Relaxed point defects in Zr4AlC2 (Cmcm)

Each is one defect in a periodic cell, named by the atoms that it adds and removes. Nearby atoms may have rearranged, and its site needn't be the most stable one. Unless it was free, the lattice is the bulk crystal's, which may come from another functional.

One interstitial H atom (Al6C12HZr24), relaxed in r2SCAN with the lattice free:
43
Lattice="5.1428 -5.7174 0 5.1428 5.7174 0 10.2855 0 11.9751" pbc="T T T"
Zr 3.41 0.005 0.009
C 5.124 -1.54 0.711
C 8.552 -1.533 0.726
C 6.838 4.177 0.711
Zr 6.838 -2.967 1.258
Zr 8.552 2.743 1.259
Zr 5.125 2.751 1.258
Al 8.552 -4.447 2.991
Zr 5.122 -0.9 2.991
Zr 8.552 -0.892 2.991
Zr 11.983 -0.9 2.991
Al 6.832 1.27 2.991
Al 10.273 1.27 2.991
Zr 6.838 -2.967 4.723
Zr 10.267 -2.967 4.723
Zr 8.552 2.743 4.722
C 8.552 -1.533 5.255
C 11.981 -1.54 5.271
C 10.267 4.177 5.271
Zr 6.837 0.013 5.988
Zr 10.268 0.013 5.988
Zr 13.695 0.005 5.973
C 10.262 -4.141 6.701
C 8.552 1.573 6.697
C 11.986 1.576 6.701
Zr 11.985 -2.716 7.243
Zr 10.263 3.001 7.243
Zr 13.695 3.016 7.227
Al 10.265 -1.244 8.978
Al 13.695 -1.239 8.978
Zr 8.552 0.923 8.978
Zr 11.959 0.92 8.978
Zr 15.431 0.92 8.978
H 13.695 1.926 8.978
Al 11.983 4.473 8.978
Zr 11.985 -2.716 10.714
Zr 15.405 -2.716 10.714
Zr 13.695 3.016 10.729
C 13.695 -4.144 11.259
C 11.986 1.576 11.256
C 15.405 1.576 11.256
Zr 15.411 -5.704 11.968
Zr 17.123 0.013 11.968

One Zr vacancy (Al10C20Zr39), relaxed in r2SCAN:
69
Lattice="-8.5615 -5.7124 0 17.123 0 0 0 0 11.9821" pbc="T T T"
Zr 5.156 -5.703 0.002
Zr 6.843 0 0.008
Zr 1.721 -5.677 0.113
C 11.996 -1.552 0.72
C -1.709 -1.544 0.711
C 1.709 -1.534 0.711
C 5.138 -1.548 0.701
C 8.565 -1.549 0.713
Zr -3.427 -2.974 1.247
Zr 6.862 -2.971 1.23
Zr 10.277 -2.978 1.239
Zr 0.003 -2.969 1.259
Zr 3.419 -2.968 1.254
Al -1.714 -4.458 3.009
Al 1.702 -4.457 3.008
Al -5.156 -4.425 3.024
Al 5.146 -4.435 3.013
Al 8.555 -4.422 3.025
Zr 1.709 -0.907 3.005
Zr 5.118 -0.922 3.004
Zr 8.557 -0.949 3
Zr 11.987 -0.934 3.015
Zr 15.409 -0.918 3.008
Zr -3.444 -2.974 4.772
Zr -0.003 -2.977 4.754
Zr 3.405 -2.974 4.75
Zr 6.859 -2.976 4.804
Zr 10.235 -2.982 4.82
C -1.722 -1.558 5.299
C 5.135 -1.555 5.309
C 11.955 -1.561 5.321
C 1.702 -1.545 5.299
C 8.551 -1.57 5.403
Zr 1.689 -5.684 5.92
Zr -0.007 -0.008 6.011
Zr 3.412 -0.002 6.012
Zr 6.826 -0.006 6.025
Zr 13.689 -0.016 6.004
C -0.011 -4.21 6.734
C 3.413 -4.195 6.729
C -3.462 -4.141 6.741
C 6.836 -4.144 6.731
C 10.259 -4.094 6.781
Al 8.531 -2.855 7.196
Zr -1.701 -2.767 7.277
Zr 1.702 -2.767 7.286
Zr 5.072 -2.772 7.282
Zr 11.964 -2.674 7.341
Al 6.812 -1.309 8.932
Zr 3.3 -4.964 9.006
Zr 0.086 -4.927 9.029
Zr -6.899 -4.799 8.969
Zr -3.442 -4.812 8.992
Zr 6.929 -4.716 8.964
Al -0.014 -1.24 8.992
Al 3.388 -1.23 8.99
Al 13.793 -1.203 8.993
Zr 8.616 -2.634 10.647
Zr -1.688 -2.759 10.717
Zr 5.113 -2.751 10.698
Zr 1.71 -2.75 10.71
Zr 11.99 -2.663 10.68
C 10.286 -4.086 11.209
C 0.003 -4.177 11.265
C 3.425 -4.19 11.263
C -3.437 -4.132 11.26
C 6.885 -4.107 11.252
Zr -5.142 -5.701 11.966
Zr 8.563 -5.689 11.962

One Al vacancy (Al9C20Zr40), relaxed in r2SCAN:
69
Lattice="-8.5615 -5.7124 0 17.123 0 0 0 0 11.9821" pbc="T T T"
Zr 6.855 -0.009 0.017
Zr 10.268 -0.009 0.017
C 5.157 -1.583 0.732
C 11.966 -1.583 0.732
C -1.711 -1.519 0.723
C 1.711 -1.519 0.723
C 8.561 -1.598 0.772
Zr 6.887 -3.055 1.324
Zr 10.236 -3.055 1.324
Zr -3.397 -2.937 1.278
Zr 0 -2.944 1.286
Zr 3.397 -2.937 1.278
Al -5.051 -4.474 2.996
Al 5.051 -4.474 2.996
Al -1.717 -4.45 2.996
Al 1.717 -4.45 2.996
Zr 5.197 -0.942 2.996
Zr 8.561 -0.859 2.996
Zr 11.926 -0.942 2.996
Zr 1.598 -0.744 2.996
Zr 15.525 -0.744 2.996
Zr 6.887 -3.055 4.667
Zr 10.236 -3.055 4.667
Zr -3.397 -2.937 4.713
Zr 0 -2.944 4.705
Zr 3.397 -2.937 4.713
C 8.561 -1.598 5.22
C 5.157 -1.583 5.259
C 11.966 -1.583 5.259
C -1.711 -1.519 5.268
C 1.711 -1.519 5.268
Zr -5.121 -5.708 5.994
Zr 5.121 -5.708 5.994
Zr 6.855 -0.009 5.974
Zr 10.268 -0.009 5.974
Zr 0 -0.029 6.101
C -3.423 -4.157 6.689
C 0 -4.167 6.691
C 3.423 -4.157 6.689
C 6.844 -4.16 6.696
C 10.279 -4.16 6.696
Zr -1.706 -2.74 7.24
Zr 1.706 -2.74 7.24
Zr 5.149 -2.737 7.218
Zr 8.561 -2.729 7.223
Zr 11.974 -2.737 7.218
Zr -6.848 -4.778 8.987
Zr -3.417 -4.788 8.987
Zr 0 -4.803 8.987
Zr 3.417 -4.788 8.987
Zr 6.848 -4.778 8.987
Al 0 -1.261 8.987
Al 3.432 -1.267 8.987
Al 6.847 -1.275 8.987
Al 10.276 -1.275 8.987
Al 13.691 -1.267 8.987
Zr -1.706 -2.74 10.733
Zr 1.706 -2.74 10.733
Zr 5.149 -2.737 10.755
Zr 8.561 -2.729 10.75
Zr 11.974 -2.737 10.755
C -3.423 -4.157 11.284
C 0 -4.167 11.282
C 3.423 -4.157 11.284
C 6.844 -4.16 11.277
C 10.279 -4.16 11.277
Zr 0 -0.029 11.872
Zr -5.121 -5.708 11.979
Zr 5.121 -5.708 11.979
